Relaxed structures from a DFT study of these cases:
- Cl in place of one Pd atom in the top plane of the Pd(111) surface
- Cl in place of one Pd atom 2.3 Å below the Pd(111) surface
- Cl in place of one Pd atom 4.5 Å below the Pd(111) surface

They can include metastable forms, forms that only their symmetry keeps from distorting, and reference structures, such as a clean host or a free molecule. Many lattices were held, and may come from another functional. Learned potentials proposed many of the starting structures, and made any amorphous part.

A slab (1 Cl and 53 Pd atoms), relaxed in rev-vdW-DF2 with the first 18 atoms held:
54
Lattice="8.2915 0 0 -4.1457 7.1806 0 0 0 24.8" pbc="T T F"
Pd 0 1.596 5.5
Pd 2.764 1.596 5.5
Pd 5.528 1.596 5.5
Pd -1.382 3.989 5.5
Pd 1.382 3.989 5.5
Pd 4.146 3.989 5.5
Pd -2.764 6.383 5.5
Pd 0 6.383 5.5
Pd 2.764 6.383 5.5
Pd 1.382 0.798 7.757
Pd 4.146 0.798 7.757
Pd 6.91 0.798 7.757
Pd 0 3.191 7.757
Pd 2.764 3.191 7.757
Pd 5.528 3.191 7.757
Pd -1.382 5.585 7.757
Pd 1.382 5.585 7.757
Pd 4.146 5.585 7.757
Pd 0 0 9.997
Pd 2.765 0 10.002
Pd 5.526 0.003 10.004
Pd 1.383 2.39 10
Pd 4.145 2.394 10.007
Pd 6.907 2.394 10.004
Pd -2.763 4.786 10.002
Pd 0.001 4.787 10
Pd 2.769 4.789 10
Pd -0.001 1.601 12.246
Pd 1.382 3.991 12.246
Pd -2.764 6.384 12.241
Pd 2.76 6.383 12.247
Pd 2.767 1.601 12.262
Pd 5.523 1.6 12.266
Pd -1.379 3.99 12.256
Pd 4.145 3.987 12.262
Pd 0.003 6.383 12.256
Pd 1.384 0.8 14.473
Pd 4.144 0.824 14.529
Pd 6.901 0.806 14.488
Pd -0.004 3.19 14.511
Pd 2.787 3.181 14.529
Pd 5.507 3.185 14.53
Pd -1.381 5.588 14.488
Pd 1.384 5.592 14.511
Pd 4.147 5.587 14.473
Pd 2.759 0.008 16.725
Pd 1.422 2.392 16.718
Pd 2.788 4.758 16.718
Pd 5.52 4.791 16.725
Pd -4.126 7.172 16.71
Pd -1.351 2.44 16.754
Pd 0.016 4.781 16.761
Pd 1.36 7.136 16.752
Cl 5.327 1.714 18.302

A slab (1 Cl and 53 Pd atoms), relaxed in rev-vdW-DF2 with the first 18 atoms held:
54
Lattice="8.2915 0 0 -4.1457 7.1806 0 0 0 24.8" pbc="T T F"
Pd 0 1.596 5.5
Pd 2.764 1.596 5.5
Pd 5.528 1.596 5.5
Pd -1.382 3.989 5.5
Pd 1.382 3.989 5.5
Pd 4.146 3.989 5.5
Pd -2.764 6.383 5.5
Pd 0 6.383 5.5
Pd 2.764 6.383 5.5
Pd 1.382 0.798 7.757
Pd 4.146 0.798 7.757
Pd 6.91 0.798 7.757
Pd 0 3.191 7.757
Pd 2.764 3.191 7.757
Pd 5.528 3.191 7.757
Pd -1.382 5.585 7.757
Pd 1.382 5.585 7.757
Pd 4.146 5.585 7.757
Pd 2.764 0 10.003
Pd 5.525 0.002 10.004
Pd 8.29 0 9.998
Pd 1.382 2.389 10.001
Pd 4.143 2.394 10.008
Pd 6.905 2.393 10.004
Pd 0 4.786 9.999
Pd 2.767 4.788 10
Pd 5.527 4.786 10.003
Pd -0.007 1.599 12.247
Pd 1.377 3.989 12.245
Pd -2.77 6.383 12.242
Pd 2.754 6.381 12.247
Pd 2.76 1.599 12.264
Pd 5.516 1.598 12.265
Pd -1.386 3.988 12.255
Pd 4.138 3.985 12.263
Pd -0.005 6.381 12.255
Pd 1.371 0.798 14.476
Pd 4.131 0.82 14.529
Pd 6.889 0.803 14.488
Pd -0.015 3.189 14.509
Pd 2.771 3.18 14.532
Pd 5.494 3.183 14.528
Pd -1.393 5.585 14.489
Pd 1.372 5.591 14.509
Pd 4.135 5.584 14.476
Pd 2.741 0.011 16.728
Pd 1.399 2.392 16.722
Pd 2.769 4.761 16.721
Pd 5.506 4.793 16.728
Pd 4.146 7.171 16.711
Pd -1.369 2.438 16.751
Pd 0.001 4.782 16.761
Pd 1.345 7.139 16.756
Cl 5.233 1.769 18.242

A slab (1 Cl and 53 Pd atoms), relaxed in rev-vdW-DF2 with the first 18 atoms held:
54
Lattice="8.2915 0 0 -4.1457 7.1806 0 0 0 24.8" pbc="T T F"
Pd 0 1.596 5.5
Pd 2.764 1.596 5.5
Pd 5.528 1.596 5.5
Pd -1.382 3.989 5.5
Pd 1.382 3.989 5.5
Pd 4.146 3.989 5.5
Pd -2.764 6.383 5.5
Pd 0 6.383 5.5
Pd 2.764 6.383 5.5
Pd 1.382 0.798 7.757
Pd 4.146 0.798 7.757
Pd 6.91 0.798 7.757
Pd 0 3.191 7.757
Pd 2.764 3.191 7.757
Pd 5.528 3.191 7.757
Pd -1.382 5.585 7.757
Pd 1.382 5.585 7.757
Pd 4.146 5.585 7.757
Pd 1.379 2.392 10.004
Pd 4.144 2.396 9.994
Pd 6.907 2.393 10.004
Pd -0.002 4.786 10.004
Pd 2.762 4.786 10.011
Pd 5.525 4.786 10.01
Pd -1.387 7.178 9.993
Pd 1.383 7.178 9.994
Pd 4.143 7.179 10.011
Pd 2.729 1.611 12.228
Pd 5.552 1.61 12.229
Pd -0.005 6.346 12.227
Pd -0.007 1.596 12.267
Pd -1.385 3.984 12.267
Pd 1.375 3.985 12.267
Pd 4.141 3.99 12.271
Pd -2.772 6.379 12.269
Pd 2.762 6.379 12.271
Cl 4.123 0.785 14.211
Pd 1.353 0.794 14.532
Pd 6.925 0.795 14.535
Pd -0.003 3.19 14.521
Pd 2.753 3.209 14.534
Pd 5.532 3.208 14.534
Pd -1.401 5.563 14.532
Pd 1.391 5.568 14.534
Pd 4.141 5.583 14.536
Pd 2.768 0.003 16.781
Pd 5.533 0.004 16.787
Pd 1.394 2.392 16.791
Pd 4.151 2.397 16.787
Pd 6.907 2.393 16.791
Pd -2.766 4.793 16.814
Pd 0.004 4.799 16.791
Pd 2.772 4.793 16.815
Pd -4.142 7.177 16.815

A slab (1 Cl and 53 Pd atoms), relaxed in rev-vdW-DF2 with the first 18 atoms held:
54
Lattice="8.2915 0 0 -4.1457 7.1806 0 0 0 24.8" pbc="T T F"
Pd 0 1.596 5.5
Pd 2.764 1.596 5.5
Pd 5.528 1.596 5.5
Pd -1.382 3.989 5.5
Pd 1.382 3.989 5.5
Pd 4.146 3.989 5.5
Pd -2.764 6.383 5.5
Pd 0 6.383 5.5
Pd 2.764 6.383 5.5
Pd 1.382 0.798 7.757
Pd 4.146 0.798 7.757
Pd 6.91 0.798 7.757
Pd 0 3.191 7.757
Pd 2.764 3.191 7.757
Pd 5.528 3.191 7.757
Pd -1.382 5.585 7.757
Pd 1.382 5.585 7.757
Pd 4.146 5.585 7.757
Pd 2.732 0.013 9.981
Pd 5.551 0.014 9.98
Pd 8.287 0 10.012
Pd 1.376 2.391 10.013
Pd 4.141 2.395 10.017
Pd 6.907 2.391 10.012
Pd -0.004 4.755 9.982
Pd 2.762 4.784 10.017
Pd 5.52 4.783 10.017
Cl -0.014 6.379 11.999
Pd -0.009 1.591 12.276
Pd 2.748 1.607 12.287
Pd 5.526 1.607 12.287
Pd -1.402 3.969 12.286
Pd 1.383 3.971 12.287
Pd 4.136 3.985 12.288
Pd -2.792 6.376 12.286
Pd 2.771 6.377 12.286
Pd 1.375 0.789 14.532
Pd 4.135 0.793 14.543
Pd 6.895 0.79 14.532
Pd -0.011 3.19 14.532
Pd 2.756 3.187 14.546
Pd 5.514 3.188 14.546
Pd -1.393 5.579 14.541
Pd 1.372 5.579 14.543
Pd 4.135 5.576 14.545
Pd 1.368 2.386 16.797
Pd 4.133 2.395 16.812
Pd 6.899 2.387 16.797
Pd -0.012 4.783 16.794
Pd 2.759 4.776 16.811
Pd 5.509 4.777 16.811
Pd -1.392 7.173 16.795
Pd 1.369 7.174 16.795
Pd 4.134 7.176 16.797
